Relaxed structures from a DFT study of B on Si's site next to interstitial Li in SiO2 (P3221)

They can include metastable forms, forms that only their symmetry keeps from distorting, and reference structures, such as a clean host or a free molecule. Many lattices were held, and may come from another functional. Learned potentials proposed many of the starting structures, and made any amorphous part.

A supercell with the defect (1 B, 1 Li, 48 O and 23 Si atoms), relaxed in r2SCAN:
73
Lattice="0 -8.5203 -5.416 0 8.5203 -5.416 9.8384 0 -5.416" pbc="T T T"
O 8.155 0.677 -13.82
O 6.3 -1.118 -13.302
O 8.749 3.163 -13.26
Si 9.74 -4.162 -12.726
Si 7.238 0.022 -12.662
Si 9.727 4.273 -12.611
O 8.758 -3.079 -12.046
O 6.265 1.126 -11.995
O 8.847 5.413 -11.908
O 8.187 -0.575 -11.5
O 5.69 3.593 -11.476
O 3.171 -0.617 -11.415
Si 8.679 -1.976 -10.872
Si 6.218 2.221 -10.811
Si 3.64 -2.004 -10.738
Si 8.778 6.523 -10.719
O 7.661 -5.944 -10.176
O 2.774 2.532 -10.229
O 7.679 2.452 -10.178
O 5.108 -1.765 -10.094
O 7.631 -2.474 -9.747
O 0.293 1.872 -9.7
O 2.608 -2.512 -9.611
O 5.211 1.76 -9.64
O 7.688 5.986 -9.636
Li 2.421 -4.295 -9.09
Si 8.68 -6.454 -9.03
B 1.247 -2.183 -9.016
Si 6.213 -2.242 -9.021
Si 3.734 2.004 -9.035
Si 8.705 1.992 -9.016
Si 6.225 6.258 -9.025
O 0.826 -3.534 -8.471
O 5.755 -3.647 -8.359
O 3.2 0.609 -8.443
O 8.222 0.624 -8.319
O 5.64 4.913 -8.347
O 3.807 -5.322 -7.977
O 1.363 -1.244 -7.931
O 3.782 3.123 -7.861
O 8.824 3.169 -7.922
O 6.352 -1.149 -7.841
Si 2.283 -0.107 -7.315
Si 4.804 -4.261 -7.216
Si 7.292 -0.024 -7.166
Si 4.702 4.275 -7.197
O 1.357 -7.325 -6.608
O 3.834 -3.156 -6.574
O 1.377 1.043 -6.604
O 6.337 1.129 -6.557
O 3.762 5.383 -6.491
O 0.845 -4.803 -6.145
O 3.267 -0.645 -6.132
O 0.843 3.574 -6.086
O 8.211 -0.635 -5.991
O 5.638 3.623 -6.047
Si 1.305 -6.187 -5.455
Si 1.292 2.16 -5.465
Si 3.77 -2.004 -5.435
Si 6.229 2.264 -5.421
O 0.283 -1.762 -4.771
O 5.233 -1.775 -4.794
O 2.722 2.482 -4.719
O 0.358 6.791 -4.634
O 2.761 -2.465 -4.259
O 0.302 1.701 -4.282
O 5.234 1.714 -4.258
Si 1.299 -2.244 -3.615
Si 3.794 1.935 -3.608
O 0.81 -3.633 -2.957
O 3.282 0.6 -2.901
O 1.351 -1.114 -2.459
Si 2.276 0.003 -1.767

A supercell with the defect (1 B, 1 Li, 48 O and 23 Si atoms), relaxed in HSE06:
73
Lattice="0 -8.5203 -5.416 0 8.5203 -5.416 9.8384 0 -5.416" pbc="T T T"
O 8.164 0.692 -13.807
O 6.314 -1.109 -13.316
O 8.755 3.179 -13.272
Si 9.751 -4.162 -12.726
Si 7.25 0.02 -12.663
Si 9.736 4.273 -12.612
O 8.772 -3.092 -12.034
O 6.279 1.11 -11.98
O 8.864 5.406 -11.897
O 8.198 -0.59 -11.514
O 5.687 3.573 -11.49
O 3.18 -0.631 -11.428
Si 8.676 -1.985 -10.871
Si 6.213 2.213 -10.81
Si 3.636 -2.012 -10.739
Si 8.777 6.518 -10.718
O 7.643 -5.945 -10.164
O 2.761 2.534 -10.217
O 7.661 2.457 -10.163
O 5.09 -1.767 -10.077
O 7.612 -2.475 -9.763
O 5.197 1.758 -9.651
O 0.278 1.88 -9.713
O 7.676 5.983 -9.651
O 2.589 -2.516 -9.629
Li 2.413 -4.285 -9.094
Si 8.675 -6.444 -9.03
B 1.246 -2.18 -9.015
Si 6.209 -2.237 -9.021
Si 3.73 2.011 -9.034
Si 8.699 2 -9.016
Si 6.224 6.263 -9.027
O 0.836 -3.522 -8.461
O 3.203 0.623 -8.431
O 5.76 -3.634 -8.346
O 8.224 0.64 -8.306
O 5.644 4.926 -8.337
O 3.811 -5.307 -7.992
O 1.38 -1.239 -7.941
O 6.364 -1.14 -7.853
O 3.79 3.134 -7.872
O 8.837 3.18 -7.934
Si 2.292 -0.108 -7.314
Si 4.808 -4.261 -7.217
Si 7.299 -0.025 -7.165
Si 4.71 4.275 -7.197
O 1.365 -7.339 -6.592
O 3.841 -3.166 -6.562
O 1.388 1.03 -6.59
O 6.343 1.115 -6.544
O 3.773 5.37 -6.478
O 0.857 -4.816 -6.16
O 3.277 -0.656 -6.144
O 0.846 3.559 -6.099
O 5.645 3.609 -6.062
O 8.217 -0.648 -6.001
Si 1.303 -6.192 -5.455
Si 1.285 2.152 -5.465
Si 3.768 -2.009 -5.436
Si 6.223 2.256 -5.422
O 0.266 -1.765 -4.753
O 5.221 -1.776 -4.783
O 2.701 2.484 -4.705
O 0.343 6.793 -4.615
O 2.748 -2.461 -4.271
O 0.281 1.699 -4.298
O 5.213 1.717 -4.273
Si 1.297 -2.239 -3.613
Si 3.784 1.945 -3.609
O 0.821 -3.622 -2.945
O 3.284 0.617 -2.889
O 1.363 -1.104 -2.469
Si 2.285 0.003 -1.766

A supercell with the defect (1 B, 1 Li, 48 O and 23 Si atoms), relaxed in PBEsol:
73
Lattice="0 -8.5203 -5.416 0 8.5203 -5.416 9.8384 0 -5.416" pbc="T T T"
O 8.153 0.655 -13.842
O 6.28 -1.131 -13.283
O 8.732 3.147 -13.238
Si 9.734 -4.158 -12.727
Si 7.23 0.024 -12.665
Si 9.717 4.274 -12.61
O 8.739 -3.068 -12.06
O 6.251 1.144 -12.015
O 8.829 5.431 -11.927
O 8.183 -0.553 -11.484
O 3.171 -0.594 -11.4
O 5.686 3.617 -11.449
Si 8.683 -1.967 -10.872
Si 6.225 2.228 -10.808
Si 3.638 -1.998 -10.737
Si 8.78 6.531 -10.717
O 7.682 -5.928 -10.192
O 2.798 2.541 -10.246
O 7.702 2.462 -10.194
O 5.121 -1.76 -10.108
O 7.652 -2.479 -9.726
O 0.315 1.867 -9.684
O 2.613 -2.514 -9.595
O 5.234 1.747 -9.621
O 7.703 5.973 -9.62
Li 2.423 -4.3 -9.09
Si 8.686 -6.459 -9.03
B 1.248 -2.188 -9.016
Si 6.216 -2.249 -9.018
Si 3.74 1.994 -9.035
Si 8.713 1.982 -9.015
Si 6.226 6.251 -9.024
O 0.818 -3.542 -8.491
O 3.2 0.584 -8.463
O 5.758 -3.671 -8.373
O 5.633 4.892 -8.363
O 8.221 0.598 -8.337
O 3.794 -5.335 -7.962
O 1.347 -1.26 -7.916
O 8.814 3.154 -7.902
O 6.331 -1.162 -7.819
O 3.766 3.104 -7.842
Si 2.274 -0.109 -7.317
Si 4.799 -4.261 -7.212
Si 7.283 -0.023 -7.165
Si 4.69 4.274 -7.195
O 1.343 -7.31 -6.628
O 3.816 -3.141 -6.594
O 1.359 1.061 -6.63
O 6.324 1.149 -6.58
O 3.738 5.393 -6.506
O 0.85 -4.777 -6.131
O 3.259 -0.621 -6.113
O 0.84 3.598 -6.065
O 8.204 -0.612 -5.969
O 5.631 3.647 -6.024
Si 1.312 -6.177 -5.457
Si 1.296 2.166 -5.468
Si 3.772 -1.996 -5.435
Si 6.235 2.274 -5.422
O 5.25 -1.764 -4.81
O 0.305 -1.749 -4.79
O 2.742 2.492 -4.735
O 0.374 6.803 -4.644
O 0.326 1.687 -4.266
O 2.78 -2.476 -4.24
O 5.257 1.701 -4.244
Si 1.302 -2.252 -3.615
Si 3.8 1.925 -3.609
O 0.804 -3.655 -2.977
O 3.279 0.574 -2.921
O 1.332 -1.129 -2.439
Si 2.268 0.003 -1.768

A supercell with the defect (1 B, 1 Li, 48 O and 23 Si atoms), relaxed in RPBE:
73
Lattice="0 -8.5203 -5.416 0 8.5203 -5.416 9.8384 0 -5.416" pbc="T T T"
O 8.15 0.632 -13.852
O 6.26 -1.142 -13.265
O 8.717 3.132 -13.228
Si 9.721 -4.161 -12.72
Si 7.218 0.021 -12.661
Si 9.702 4.274 -12.612
O 8.717 -3.066 -12.059
O 6.236 1.157 -12.027
O 8.802 5.439 -11.945
O 8.174 -0.54 -11.467
O 3.184 -0.574 -11.396
O 5.692 3.641 -11.429
Si 8.686 -1.962 -10.864
Si 6.233 2.237 -10.807
Si 3.647 -1.989 -10.741
Si 8.775 6.54 -10.725
O 2.815 2.547 -10.251
O 7.706 -5.928 -10.21
O 7.722 2.473 -10.209
O 5.146 -1.756 -10.13
O 7.677 -2.486 -9.696
O 0.334 1.847 -9.669
O 2.632 -2.507 -9.583
O 5.254 1.739 -9.607
O 7.712 5.972 -9.611
Li 2.429 -4.304 -9.083
Si 8.692 -6.474 -9.03
Si 6.221 -2.255 -9.016
B 1.243 -2.184 -9.019
Si 3.749 1.986 -9.031
Si 8.717 1.977 -9.015
Si 6.225 6.248 -9.025
O 0.805 -3.552 -8.497
O 3.207 0.566 -8.47
O 5.756 -3.687 -8.384
O 8.216 0.578 -8.359
O 5.632 4.873 -8.382
O 3.791 -5.356 -7.942
O 1.321 -1.255 -7.908
O 8.795 3.141 -7.883
O 6.306 -1.167 -7.807
O 3.759 3.09 -7.824
Si 2.263 -0.104 -7.316
Si 4.797 -4.262 -7.207
Si 7.27 -0.02 -7.172
Si 4.688 4.275 -7.195
O 1.339 -7.302 -6.639
O 3.804 -3.133 -6.604
O 1.341 1.08 -6.647
O 6.308 1.168 -6.604
O 3.726 5.402 -6.521
O 0.846 -4.765 -6.114
O 3.245 -0.606 -6.096
O 8.197 -0.591 -5.964
O 0.832 3.619 -6.05
O 5.642 3.673 -6.012
Si 1.319 -6.175 -5.452
Si 1.299 2.177 -5.469
Si 3.771 -1.99 -5.433
Si 6.245 2.284 -5.427
O 0.323 -1.738 -4.804
O 5.259 -1.749 -4.82
O 2.761 2.498 -4.752
O 0.384 6.811 -4.667
O 0.344 1.685 -4.25
O 2.794 -2.489 -4.225
O 5.276 1.695 -4.239
Si 1.304 -2.258 -3.614
Si 3.809 1.915 -3.614
O 0.794 -3.672 -2.991
O 3.279 0.552 -2.945
O 1.319 -1.141 -2.423
Si 2.267 0.002 -1.772
